Relaxed point defects in MnAl4Co2Ni (R-3m)

Each is one defect in a periodic cell, named by the atoms that it adds and removes. Nearby atoms may have rearranged, and its site needn't be the most stable one. Unless it was free, the lattice is the bulk crystal's, which may come from another functional.

One Mn vacancy (Al44Co22Mn10Ni11, net moment 53.7 μB), relaxed in r2SCAN:
87
Lattice="8.1865 -7.0897 0 -8.1865 -2.3632 6.7355 -2.0466 -8.2713 -6.7355" pbc="T T T"
Al -0.17 -9.342 -5.867
Al 2.004 -12.966 -5.818
Co 1.985 -10.593 -5.104
Co 4.016 -14.141 -5.047
Al 4.064 -11.807 -4.158
Al -2.056 -8.264 -4.209
Al 2.047 -8.264 -4.154
Al 2.031 -15.363 -4.137
Al -0.006 -11.812 -4.148
Ni 2.032 -13 -3.367
Ni 4.091 -9.451 -3.379
Ni -4.084 -9.441 -3.412
Ni -0.024 -9.428 -3.411
Ni -2.062 -5.916 -3.41
Al -0.004 -14.178 -2.574
Al -2.05 -10.622 -2.579
Al 2.03 -10.622 -2.595
Al 6.134 -10.649 -2.601
Al -4.112 -7.094 -2.576
Al -0.011 -7.066 -2.576
Co -2.047 -15.299 -1.693
Co -4.084 -11.809 -1.664
Co 4.069 -11.826 -1.657
Co -2.062 -8.255 -1.662
Co 6.087 -8.317 -1.696
Co 0.006 -11.804 -1.647
Co -6.192 -8.302 -1.623
Co 2.024 -8.255 -1.645
Co 0.015 -4.667 -1.619
Al -2.046 -12.989 -0.927
Al 2.024 -13.025 -0.908
Al -8.351 -9.551 -0.864
Al -4.122 -9.457 -0.935
Al 4.07 -9.457 -0.931
Al -0.018 -9.448 -0.947
Al -2.034 -5.872 -0.938
Al 2.075 -5.878 -0.897
Al 0.004 -2.158 -0.865
Mn -4.047 -14.271 -0.001
Mn -0.044 -14.258 0.017
Mn -6.215 -10.644 -0.011
Mn -2.064 -10.631 0.005
Mn 2.017 -10.643 -0.003
Mn -4.063 -7.081 0.003
Mn 0.017 -7.093 -0.005
Mn 4.169 -7.08 0.011
Mn -2.002 -3.466 -0.017
Mn 2.001 -3.453 0.001
Al -2.051 -15.566 0.865
Al -0.012 -11.853 0.938
Al -4.122 -11.846 0.897
Al -6.116 -8.267 0.931
Al -2.029 -8.276 0.947
Al 2.075 -8.267 0.935
Al 6.304 -8.173 0.864
Al -4.07 -4.7 0.908
Al -0.001 -4.736 0.927
Co -2.062 -13.058 1.619
Co -4.071 -9.469 1.645
Co 4.146 -9.422 1.623
Co -2.053 -5.92 1.647
Co 0.015 -9.469 1.662
Co -8.133 -9.407 1.696
Co -6.115 -5.898 1.657
Co 2.037 -5.915 1.664
Co 0 -2.425 1.693
Al -2.035 -10.658 2.576
Al 2.065 -10.63 2.576
Al -8.18 -7.075 2.601
Al -4.076 -7.102 2.595
Al 0.003 -7.102 2.579
Al -2.043 -3.547 2.574
Ni 0.016 -11.808 3.41
Ni -6.138 -8.273 3.379
Ni -2.022 -8.296 3.411
Ni 2.037 -8.283 3.412
Ni -4.079 -4.724 3.367
Ni 0 -4.726 3.368
Al -2.041 -5.912 4.148
Al -4.077 -2.361 4.137
Al -4.094 -9.46 4.154
Al 0.009 -9.46 4.209
Al -6.11 -5.917 4.158
Co -6.062 -3.583 5.047
Co -4.031 -7.132 5.104
Al -4.051 -4.758 5.818
Al -1.877 -8.382 5.867
